Relaxed surfaces of Zr4MoZn3 (Im-3m)

Miller indices refer to the conventional cell with roughly a = 6.7 Å. A slab's termination, or an adsorbate's site, needn't be the most stable one. Unless it was free, the lattice is the bulk crystal's, which may come from another functional.

A (110) slab with Zn2Zr2 beyond the crystal's formula (Mo2Zn8Zr10), relaxed in r2SCAN:
20
Lattice="5.7697 0 0 -1.9232 5.4397 0 0 0 24.4218" pbc="T T F"
Zr 0.974 1.377 7.547
Zr 2.873 4.062 7.547
Zn 3.832 1.37 7.566
Zn 0.015 4.069 7.566
Mo 1.923 2.72 9.733
Zn 0 0 9.849
Zr 2.885 0 9.886
Zr -0.962 2.72 9.886
Zr 0.962 1.36 12.211
Zn 3.846 1.36 12.211
Zn 0 4.08 12.211
Zr 2.885 4.08 12.211
Zr 2.885 0 14.535
Zr -0.962 2.72 14.535
Zn 1.923 2.72 14.573
Mo 0 0 14.689
Zr 0.949 1.343 16.874
Zn 3.861 1.35 16.856
Zn -0.015 4.09 16.856
Zr 2.897 4.097 16.874

A (110) slab with Zn2Zr6 beyond the crystal's formula (Mo4Zn14Zr22), relaxed in r2SCAN:
40
Lattice="5.7697 0 0 -1.9232 10.8794 0 0 0 24.4218" pbc="T T F"
Zr 0.164 3.837 7.021
Zn 1.719 1.468 7.518
Zn 3.953 6.834 7.549
Zr 4.595 1.352 7.571
Zr 2.936 4.112 7.596
Zr 1.026 6.803 7.558
Zr -0.922 9.533 7.556
Zn 1.937 9.454 7.562
Mo 0.015 8.163 9.73
Zn 5.764 0.002 9.837
Mo 3.851 2.746 9.823
Zr 2.884 0 9.868
Zr 0.937 2.707 9.874
Zr -0.941 5.421 9.854
Zn 1.927 5.415 9.887
Zr 2.914 8.144 9.881
Zn 1.923 1.36 12.211
Zr 4.808 1.36 12.211
Zn -0.001 4.084 12.22
Zr 2.888 4.065 12.213
Zr 0.962 6.8 12.211
Zn 3.846 6.8 12.211
Zr -0.964 9.534 12.209
Zn 1.924 9.515 12.202
Zr 2.91 0.013 14.548
Zr 4.779 5.455 14.541
Zn -0.004 8.184 14.535
Zr 0.963 2.72 14.554
Zn 3.852 2.718 14.585
Zr 2.864 8.178 14.568
Mo 3.842 10.853 14.599
Mo 1.908 5.437 14.691
Zr -1.013 9.488 16.826
Zn 2.127 1.251 16.904
Zr 5.021 1.368 16.85
Zn -0.013 4.145 16.86
Zr 2.845 4.067 16.866
Zr 0.897 6.796 16.864
Zn 3.74 6.765 16.872
Zr 1.759 9.762 17.401

A (110) slab with Mo2Zn2Zr4 beyond the crystal's formula (Mo6Zn14Zr20), relaxed in r2SCAN:
40
Lattice="6.6622 0 0 0 9.4218 0 0 0 24.4218" pbc="T T F"
Zr 1.569 4.871 7.531
Zr 5.093 4.871 7.531
Zr 1.636 9.399 7.523
Zr 5.026 9.399 7.523
Zn 0 2.431 7.553
Zn 3.331 2.413 7.568
Zn 3.331 7.127 7.602
Mo 0 7.156 7.666
Mo 3.331 0.029 9.74
Mo 0 4.699 9.82
Zn 3.331 4.717 9.827
Zn 0 9.411 9.84
Zr 1.662 2.37 9.858
Zr 5 2.37 9.858
Zr 1.649 7.073 9.889
Zr 5.013 7.073 9.889
Zr 1.666 0 12.211
Zr 4.997 0 12.211
Zn 0 2.359 12.188
Zn 3.331 2.351 12.172
Zr 1.666 4.711 12.211
Zr 4.997 4.711 12.211
Zn 0 7.07 12.25
Zn 3.331 7.063 12.234
Zr 1.682 2.348 14.533
Zr 4.981 2.348 14.533
Zn 3.331 0.011 14.582
Zn 0 4.704 14.595
Mo 3.331 4.723 14.602
Zr 1.669 7.052 14.564
Zr 4.993 7.052 14.564
Mo 0 9.393 14.682
Zn 0 2.295 16.819
Mo 3.331 2.266 16.756
Zr 1.695 0.023 16.898
Zr 4.967 0.023 16.898
Zr 1.762 4.55 16.891
Zr 4.9 4.55 16.891
Zn 0 7.009 16.854
Zn 3.331 6.991 16.869

A (110) slab with Zr8 beyond the crystal's formula (Mo4Zn12Zr24), relaxed in r2SCAN:
40
Lattice="5.7697 0 0 -1.9232 10.8794 0 0 0 24.4218" pbc="T T F"
Zr -0.186 4.194 6.957
Zr 4.034 6.695 6.952
Zn 2.127 9.463 7.546
Zn 1.733 1.409 7.564
Zr 4.614 1.389 7.559
Zr 2.748 4.054 7.603
Zr 1.105 6.812 7.619
Zr -0.752 9.488 7.576
Zn 0.013 0.008 9.784
Mo 3.813 2.727 9.798
Zr 4.791 5.441 9.777
Mo 0.032 8.152 9.814
Zr 2.904 0 9.879
Zr 0.879 2.72 9.89
Zr 2.968 8.16 9.88
Zn 1.915 5.424 9.952
Zn 1.923 1.36 12.211
Zr 4.808 1.36 12.211
Zr 2.898 4.039 12.222
Zn 0.006 4.121 12.201
Zr 0.962 6.8 12.211
Zn 3.846 6.8 12.211
Zn 1.918 9.478 12.221
Zr -0.975 9.56 12.2
Zr 2.967 0 14.532
Zr 0.942 2.72 14.543
Zr 4.725 5.439 14.542
Zn 0.008 8.176 14.47
Zn 3.834 2.711 14.638
Mo 1.891 5.447 14.608
Zr 2.902 8.158 14.645
Mo -1.89 10.872 14.623
Zr 2.676 4.111 16.845
Zr 0.818 6.787 16.803
Zr -0.825 9.545 16.818
Zn 2.114 1.31 16.858
Zr 5.002 1.331 16.863
Zn -0.204 4.136 16.876
Zr 3.659 6.905 17.47
Zr 2.109 9.406 17.465

A (110) slab with Zn6Zr6 beyond the crystal's formula (MoZn9Zr10), relaxed in r2SCAN:
20
Lattice="5.7697 0 0 -1.9232 5.4397 0 0 0 24.4218" pbc="T T F"
Zn 0 0 7.478
Zr 2.885 0 7.549
Zr -0.962 2.72 7.549
Zn 1.923 2.72 7.508
Zn 3.871 1.342 9.884
Zr 0.957 1.353 9.89
Zn -0.025 4.097 9.884
Zr 2.89 4.087 9.89
Mo 0 0 12.211
Zr 2.885 0 12.211
Zr -0.962 2.72 12.211
Zn 1.923 2.72 12.211
Zn 3.871 1.342 14.538
Zr 0.957 1.353 14.532
Zn -0.025 4.097 14.538
Zr 2.89 4.087 14.532
Zn 0 0 16.944
Zr 2.885 0 16.873
Zr -0.962 2.72 16.873
Zn 1.923 2.72 16.913

A (110) slab with Zn2Zr4 beyond the crystal's formula (Mo4Zn14Zr20), relaxed in r2SCAN:
38
Lattice="6.6622 0 0 0 9.4218 0 0 0 24.4218" pbc="T T F"
Zn 3.331 7.088 7.55
Zr 1.674 0.04 7.631
Zr 4.988 0.04 7.631
Zn 3.331 2.346 7.644
Zn 0 2.404 7.595
Zr 1.657 4.699 7.61
Zr 5.006 4.699 7.61
Mo 3.331 0.014 9.757
Mo 0 4.694 9.764
Zr 1.61 7.066 9.768
Zr 5.052 7.066 9.768
Zn 0 0.012 9.882
Zn 3.331 4.755 9.88
Zr 1.666 2.374 9.955
Zr 4.996 2.374 9.955
Zn 0 7.065 12.113
Zn 3.331 7.079 12.071
Zr 1.666 0 12.211
Zr 4.997 0 12.211
Zr 1.666 4.711 12.211
Zr 4.997 4.711 12.211
Zn 3.331 2.357 12.309
Zn 0 2.342 12.35
Zn 0 4.667 14.542
Zr 1.665 7.047 14.467
Zr 4.997 7.047 14.467
Zn 3.331 9.41 14.54
Zr 1.721 2.356 14.653
Zr 4.941 2.356 14.653
Mo 3.331 4.727 14.658
Mo 0 9.408 14.665
Zr 1.675 4.723 16.811
Zr 4.988 4.723 16.811
Zn 3.331 7.018 16.826
Zn 0 7.075 16.778
Zr 1.657 9.382 16.791
Zr 5.005 9.382 16.791
Zn 0 2.333 16.872

A (110) slab with Zn6Zr2 beyond the crystal's formula (Mo4Zn18Zr18), relaxed in r2SCAN:
40
Lattice="5.7697 0 0 -1.9232 10.8794 0 0 0 24.4218" pbc="T T F"
Zn 2.009 1.274 7.517
Zn -0.089 4.045 7.473
Zr 4.853 1.304 7.584
Zr 2.798 4.002 7.59
Zn 3.752 6.764 7.613
Zr -0.747 9.37 7.644
Zn 2.096 9.401 7.582
Zn 1.041 6.668 7.854
Mo 3.874 2.689 9.707
Zr 0.98 2.662 9.847
Zr -0.86 5.447 9.779
Zn 2.009 5.413 9.886
Zr 2.912 8.136 9.904
Mo -0.032 8.195 9.903
Zn -1.897 10.814 9.878
Zr 0.964 10.816 9.92
Zr 2.952 4.056 12.118
Zn 1.923 1.36 12.211
Zr 4.808 1.36 12.211
Zn 0.045 4.092 12.16
Zr 0.962 6.8 12.211
Zn 3.846 6.8 12.211
Zr -1.029 9.543 12.304
Zn 1.879 9.508 12.262
Zr 0.959 2.784 14.502
Zn 3.82 2.785 14.544
Mo 1.956 5.404 14.519
Zr 4.781 5.464 14.518
Zn -0.085 8.186 14.536
Zr 2.867 0.058 14.574
Zr 2.783 8.153 14.643
Mo 5.742 0.031 14.714
Zn 0.882 6.931 16.568
Zr 4.763 1.416 16.838
Zn -0.173 4.198 16.839
Zr 2.67 4.229 16.778
Zn 3.941 6.835 16.809
Zr -0.875 9.597 16.831
Zn 1.838 1.446 16.905
Zn 2.013 9.554 16.949

A (110) slab with MoZnZr14 beyond the crystal's formula (Mo4Zn10Zr26), relaxed in r2SCAN:
40
Lattice="5.7697 0 0 -1.9232 10.8794 0 0 0 24.4218" pbc="T T F"
Zr -0.202 4.104 6.933
Zr 3.953 6.81 6.965
Zr 2.238 9.303 6.953
Zn 1.657 1.472 7.483
Zr 4.559 1.347 7.607
Zr 2.752 4.067 7.648
Zr 1.041 6.733 7.634
Zr -0.707 9.555 7.611
Zn 5.764 0.016 9.794
Mo 3.817 2.743 9.829
Zr -0.955 5.431 9.795
Mo 0.055 8.14 9.849
Zr 2.961 8.173 9.799
Zr 0.893 2.718 9.882
Zr 0.975 10.872 9.878
Zn 1.956 5.437 9.991
Zn 1.923 1.36 12.211
Zr 4.808 1.36 12.211
Zn 0.004 4.128 12.232
Zr 0.962 6.8 12.211
Zn 3.846 6.8 12.211
Zr -0.976 9.549 12.162
Zn 1.919 9.471 12.19
Zr 2.899 4.051 12.26
Zn -0.033 8.162 14.431
Zr 2.954 0.002 14.54
Zr 0.948 2.727 14.544
Zn 3.852 2.704 14.628
Zr 4.732 5.426 14.623
Mo 1.868 5.459 14.573
Zr 2.878 8.168 14.626
Mo -1.894 10.856 14.593
Zr 5.057 1.373 16.815
Zr 2.63 4.044 16.811
Zr 0.882 6.867 16.788
Zr -0.829 9.532 16.774
Zn 2.19 1.248 16.939
Zr -0.315 4.296 17.469
Zr 3.74 6.789 17.457
Zr 2.125 9.495 17.489

A (110) slab with MoZnZr10 beyond the crystal's formula (Mo2Zn4Zr14), relaxed in r2SCAN:
20
Lattice="5.7697 0 0 -1.9232 5.4397 0 0 0 24.4218" pbc="T T F"
Zr 3.805 1.389 6.869
Zr 0.042 4.05 6.869
Zr 0.947 1.339 7.657
Zr 2.9 4.101 7.657
Zr 2.885 0 9.808
Zr -0.962 2.72 9.808
Mo 1.923 2.72 9.843
Zn 0 0 9.962
Zr 0.962 1.36 12.211
Zn 3.846 1.36 12.211
Zn 0 4.08 12.211
Zr 2.885 4.08 12.211
Zn 1.923 2.72 14.46
Mo 0 0 14.579
Zr 2.885 0 14.614
Zr -0.962 2.72 14.614
Zr 0.976 1.381 16.765
Zr 2.87 4.059 16.765
Zr 3.888 1.331 17.553
Zr -0.042 4.109 17.553
